Relaxed surfaces of ScMg3 (I-43m)

Miller indices refer to the conventional cell with roughly a = 9.0 Å. A slab's termination, or an adsorbate's site, needn't be the most stable one. Unless it was free, the lattice is the bulk crystal's, which may come from another functional.

A (111) slab (48 Mg and 16 Sc atoms), relaxed in r2SCAN with the first 32 atoms held:
64
Lattice="12.8078 0 0 6.4039 11.0919 0 0 0 22.7959" pbc="T T F"
Sc 0 0 10.087
Mg 6.404 0.025 10.064
Sc 4.802 2.773 10.086
Sc 8.005 2.773 10.086
Mg 11.239 2.767 10.082
Mg 14.377 2.767 10.082
Mg 3.224 5.533 10.064
Sc 6.404 5.547 10.086
Mg 9.584 5.533 10.064
Mg 12.808 5.534 10.117
Mg 11.196 8.325 10.117
Mg 14.419 8.325 10.117
Mg 8.016 8.35 10.082
Mg 17.6 8.35 10.082
Mg 9.584 11.067 10.082
Mg 16.031 11.067 10.082
Mg 1.612 0.93 12.731
Mg 11.196 0.93 12.731
Mg 4.792 0.955 12.696
Mg 8.016 0.955 12.696
Mg 3.224 3.673 12.696
Sc 6.404 3.697 12.701
Mg 9.584 3.673 12.696
Mg 12.808 3.722 12.679
Mg 4.835 6.464 12.696
Mg 7.973 6.464 12.696
Sc 11.206 6.47 12.7
Sc 14.409 6.47 12.7
Mg 6.404 9.231 12.731
Mg 9.627 9.231 12.679
Sc 12.808 9.244 12.7
Mg 15.988 9.231 12.679
Mg 3.171 1.831 7.42
Mg 9.637 1.831 7.42
Mg 6.404 7.43 7.42
Sc 12.808 1.819 7.495
Mg 11.18 4.637 7.468
Mg 14.436 4.637 7.468
Mg 9.606 7.363 7.468
Sc 12.808 7.395 7.521
Mg 16.01 7.363 7.468
Sc 7.979 10.183 7.495
Mg 11.234 10.183 7.468
Mg 14.382 10.183 7.468
Sc 17.637 10.183 7.495
Mg 6.404 1.872 7.551
Mg 4.823 4.61 7.551
Mg 7.985 4.61 7.551
Sc 12.808 7.395 15.239
Mg 6.404 1.804 15.276
Sc 12.808 1.829 15.298
Mg 4.764 4.644 15.276
Mg 8.044 4.644 15.276
Mg 11.204 4.616 15.303
Mg 14.412 4.616 15.303
Mg 9.599 7.395 15.303
Mg 16.016 7.395 15.303
Sc 7.988 10.177 15.298
Mg 11.204 10.173 15.303
Mg 14.412 10.173 15.303
Sc 17.628 10.177 15.298
Mg 3.217 1.857 15.351
Mg 9.591 1.857 15.351
Mg 6.404 7.377 15.351

A (100) slab (36 Mg and 12 Sc atoms), relaxed in r2SCAN:
48
Lattice="9.0565 0 0 0 9.0565 0 0 0 26.2361" pbc="T T F"
Sc 7.878 1.179 7.528
Sc 1.179 7.878 7.528
Mg 3.428 1.176 7.563
Mg 1.176 3.428 7.563
Mg 5.622 3.435 7.649
Mg 3.435 5.622 7.649
Mg 7.88 5.628 7.563
Mg 5.628 7.88 7.563
Sc 1.106 1.106 9.657
Mg 5.688 1.111 9.745
Mg 7.946 3.368 9.745
Mg 1.111 5.688 9.745
Mg 3.368 7.946 9.745
Sc 7.95 7.95 9.657
Mg 3.4 3.4 9.844
Mg 5.657 5.657 9.844
Mg 3.403 1.115 12.007
Mg 7.956 1.1 11.964
Mg 1.115 3.403 12.007
Mg 7.942 5.654 12.007
Mg 5.654 7.942 12.007
Mg 1.1 7.956 11.964
Sc 5.673 3.383 12.053
Sc 3.383 5.673 12.053
Mg 5.654 1.115 14.23
Sc 3.383 3.383 14.183
Mg 7.942 3.403 14.23
Mg 1.115 5.654 14.23
Sc 5.673 5.673 14.183
Mg 3.403 7.942 14.23
Mg 1.1 1.1 14.272
Mg 7.956 7.956 14.272
Mg 5.657 3.4 16.392
Mg 3.4 5.657 16.392
Mg 3.368 1.111 16.491
Mg 1.111 3.368 16.491
Mg 7.946 5.688 16.491
Mg 5.688 7.946 16.491
Sc 7.95 1.106 16.579
Sc 1.106 7.95 16.579
Mg 3.435 3.435 18.587
Mg 5.622 5.622 18.587
Sc 1.179 1.179 18.708
Mg 5.628 1.176 18.673
Mg 7.88 3.428 18.673
Mg 1.176 5.628 18.673
Mg 3.428 7.88 18.673
Sc 7.878 7.878 18.708

A (110) slab (24 Mg and 8 Sc atoms), relaxed in r2SCAN:
32
Lattice="7.8432 0 0 -2.6144 7.3946 0 0 0 27.6646" pbc="T T F"
Mg 4.548 3.743 7.609
Mg 2.013 5.535 7.609
Mg 4.616 0.957 9.028
Sc 1.932 2.732 9.022
Mg -0.636 4.671 9.028
Mg 4.598 6.502 9.07
Mg 7.186 1.831 10.645
Sc 4.538 3.703 10.569
Sc 1.978 5.513 10.569
Mg -0.669 7.386 10.645
Mg 4.56 0.947 12.238
Sc 1.955 2.765 12.167
Mg -0.627 4.615 12.238
Mg 4.558 6.446 12.225
Mg 4.56 3.68 13.79
Mg 1.949 5.526 13.79
Mg 7.178 1.829 13.875
Mg -0.669 7.377 13.875
Mg 4.601 0.918 15.426
Mg 1.944 2.749 15.439
Mg -0.669 4.644 15.426
Sc 4.57 6.462 15.498
Mg 4.56 3.689 17.02
Mg 1.958 5.529 17.02
Sc 1.924 0.005 17.095
Sc -0.636 1.815 17.095
Mg 4.593 0.973 18.637
Mg 1.984 2.805 18.595
Mg -0.613 4.654 18.637
Sc 4.546 6.429 18.642
Mg 1.933 0.045 20.055
Mg -0.602 1.838 20.055

A (211) slab (36 Mg and 12 Sc atoms), relaxed in r2SCAN with the first 16 atoms held:
48
Lattice="7.8432 0 0 0 12.8078 0 0 0 25.0746" pbc="T T F"
Mg 1.956 4.835 11.147
Mg 1.956 7.973 11.147
Sc 1.961 1.602 11.153
Sc 1.961 11.206 11.153
Sc 4.576 0 12.078
Mg 4.571 3.18 12.053
Mg 4.553 6.404 12.103
Mg 4.571 9.627 12.053
Mg 7.22 1.612 13.008
Mg 7.185 4.792 13.033
Mg 7.185 8.016 13.033
Mg 7.22 11.196 13.008
Sc 1.961 0 13.927
Mg 1.939 3.18 13.914
Mg 1.992 6.404 13.914
Mg 1.939 9.627 13.914
Mg 7.351 1.537 7.645
Sc 7.175 4.769 7.56
Sc 7.175 8.039 7.56
Mg 7.351 11.271 7.645
Mg 1.986 3.253 8.306
Sc 1.849 6.404 8.349
Mg 1.986 9.555 8.306
Mg 2.038 0 8.457
Mg 4.621 1.626 9.274
Mg 4.547 4.807 9.327
Mg 4.547 8.001 9.327
Mg 4.621 11.182 9.274
Mg 7.162 3.224 10.246
Sc 7.137 6.404 10.202
Mg 7.162 9.584 10.246
Mg 7.229 0 10.306
Mg 4.567 1.587 14.796
Mg 4.567 11.221 14.796
Sc 4.605 4.835 14.894
Sc 4.605 7.973 14.894
Sc 7.204 6.404 15.729
Mg 7.102 0 15.819
Mg 7.165 3.236 15.848
Mg 7.165 9.572 15.848
Mg 1.909 1.628 16.691
Mg 1.96 4.805 16.704
Mg 1.96 8.002 16.704
Mg 1.909 11.18 16.691
Mg 4.381 0 17.509
Mg 4.476 3.119 17.459
Sc 4.557 6.404 17.509
Mg 4.476 9.689 17.459

A (331) slab (120 Mg and 40 Sc atoms), relaxed in r2SCAN with the first 96 atoms held:
160
Lattice="12.8078 0 0 6.4039 27.914 0 0 0 28.363" pbc="T T F"
Mg 6.404 27.194 11.55
Mg 1.569 6.236 11.577
Sc 4.802 6.244 11.579
Sc 8.005 6.244 11.579
Mg 11.239 6.236 11.577
Mg 3.18 13.203 11.564
Mg 6.404 13.223 11.612
Mg 9.627 13.203 11.564
Sc 12.808 13.223 11.579
Mg 4.792 20.228 11.563
Mg 8.016 20.228 11.563
Mg 11.196 20.218 11.605
Mg 14.419 20.218 11.605
Mg 9.627 27.155 11.584
Sc 12.808 27.18 11.58
Mg 15.988 27.155 11.584
Mg 3.18 3.648 12.623
Mg 9.627 3.648 12.623
Mg 6.404 3.688 12.588
Sc 12.808 3.673 12.619
Mg 4.835 10.644 12.616
Mg 7.973 10.644 12.616
Sc 11.206 10.651 12.618
Sc 14.409 10.651 12.618
Sc 6.404 17.63 12.617
Mg 9.584 17.61 12.602
Mg 16.031 17.61 12.602
Mg 8.016 24.626 12.644
Mg 11.196 24.636 12.602
Mg 14.419 24.636 12.602
Mg 17.6 24.626 12.644
Mg 12.808 17.63 12.651
Mg 1.612 1.129 13.641
Mg 11.196 1.129 13.641
Mg 12.808 8.095 13.627
Mg 9.627 22.018 13.641
Mg 15.988 22.018 13.641
Mg 4.792 1.119 13.683
Mg 8.016 1.119 13.683
Mg 3.224 8.056 13.662
Sc 6.404 8.081 13.658
Mg 9.584 8.056 13.662
Sc 4.802 15.058 13.657
Sc 8.005 15.058 13.657
Mg 11.239 15.051 13.655
Mg 14.377 15.051 13.655
Mg 6.404 22.038 13.69
Sc 12.808 22.038 13.656
Mg 1.612 5.527 14.722
Mg 4.792 5.537 14.68
Mg 8.016 5.537 14.68
Mg 11.196 5.527 14.722
Mg 3.18 12.463 14.701
Mg 6.404 12.503 14.666
Mg 9.627 12.463 14.701
Sc 12.808 12.488 14.696
Mg 4.835 19.459 14.694
Mg 7.973 19.459 14.694
Sc 11.206 19.466 14.696
Sc 14.409 19.466 14.696
Sc 6.404 26.445 14.695
Mg 9.584 26.425 14.68
Mg 12.808 26.445 14.729
Mg 16.031 26.425 14.68
Mg 3.224 2.919 15.719
Sc 6.404 2.939 15.734
Mg 9.584 2.919 15.719
Mg 11.196 9.944 15.719
Mg 14.419 9.944 15.719
Sc 6.404 16.896 15.735
Mg 9.584 16.871 15.74
Mg 12.808 16.91 15.705
Mg 16.031 16.871 15.74
Sc 8.005 23.873 15.734
Mg 11.239 23.866 15.733
Mg 14.377 23.866 15.733
Sc 17.61 23.873 15.734
Mg 12.808 2.938 15.768
Mg 4.792 9.934 15.761
Mg 8.016 9.934 15.761
Mg 6.404 21.318 16.744
Mg 1.569 0.36 16.772
Sc 4.802 0.367 16.773
Sc 8.005 0.367 16.773
Mg 11.239 0.36 16.772
Mg 3.18 7.326 16.758
Mg 6.404 7.346 16.807
Mg 9.627 7.326 16.758
Sc 12.808 7.346 16.773
Mg 11.196 14.342 16.8
Mg 14.419 14.342 16.8
Mg 4.792 14.351 16.758
Mg 8.016 14.351 16.758
Mg 9.627 21.278 16.779
Sc 12.808 21.303 16.774
Mg 15.988 21.278 16.779
Mg 1.563 2.499 7.621
Mg 11.245 2.499 7.621
Mg 9.593 27.834 8.531
Mg 16.023 27.834 8.531
Mg 6.404 27.897 8.531
Sc 12.808 27.855 8.504
Mg 4.851 6.883 8.671
Mg 7.957 6.883 8.671
Mg 3.224 4.339 9.498
Mg 9.584 4.339 9.498
Sc 12.808 4.436 9.525
Mg 7.989 25.317 9.512
Mg 17.626 25.317 9.512
Sc 11.248 25.374 9.509
Sc 14.368 25.374 9.509
Mg 6.404 4.353 9.559
Mg 11.247 11.293 9.707
Mg 14.369 11.293 9.707
Mg 4.816 1.806 10.539
Mg 7.992 1.806 10.539
Sc 1.562 1.878 10.518
Sc 11.246 1.878 10.518
Mg 3.187 8.741 10.545
Mg 9.621 8.741 10.545
Mg 9.604 22.748 10.542
Mg 16.012 22.748 10.542
Mg 12.808 22.77 10.465
Sc 6.404 8.804 10.581
Mg 12.808 8.765 10.585
Sc 6.404 22.787 10.582
Mg 4.825 15.743 10.735
Mg 7.982 15.743 10.735
Mg 11.254 18.715 17.635
Mg 14.362 18.715 17.635
Sc 1.574 4.76 17.848
Mg 4.808 4.776 17.797
Mg 8 4.776 17.797
Sc 11.234 4.76 17.848
Mg 12.808 11.702 17.805
Mg 3.2 11.791 17.832
Sc 6.404 11.753 17.803
Mg 9.608 11.791 17.832
Sc 6.404 25.721 17.768
Mg 9.618 25.652 17.779
Mg 12.808 25.69 17.753
Mg 15.997 25.652 17.779
Mg 7.969 23.172 18.643
Mg 17.647 23.172 18.643
Mg 3.181 2.135 18.823
Mg 9.627 2.135 18.823
Sc 6.404 2.218 18.801
Mg 12.808 2.18 18.805
Sc 4.829 9.185 18.829
Sc 7.979 9.185 18.829
Mg 11.197 9.201 18.822
Mg 14.419 9.201 18.822
Mg 11.249 27.563 19.663
Mg 14.367 27.563 19.663
Mg 3.217 6.609 19.839
Mg 6.404 6.635 19.814
Mg 9.591 6.609 19.839
Sc 12.808 6.639 19.845
Mg 1.567 4.075 20.722
Mg 11.241 4.075 20.722
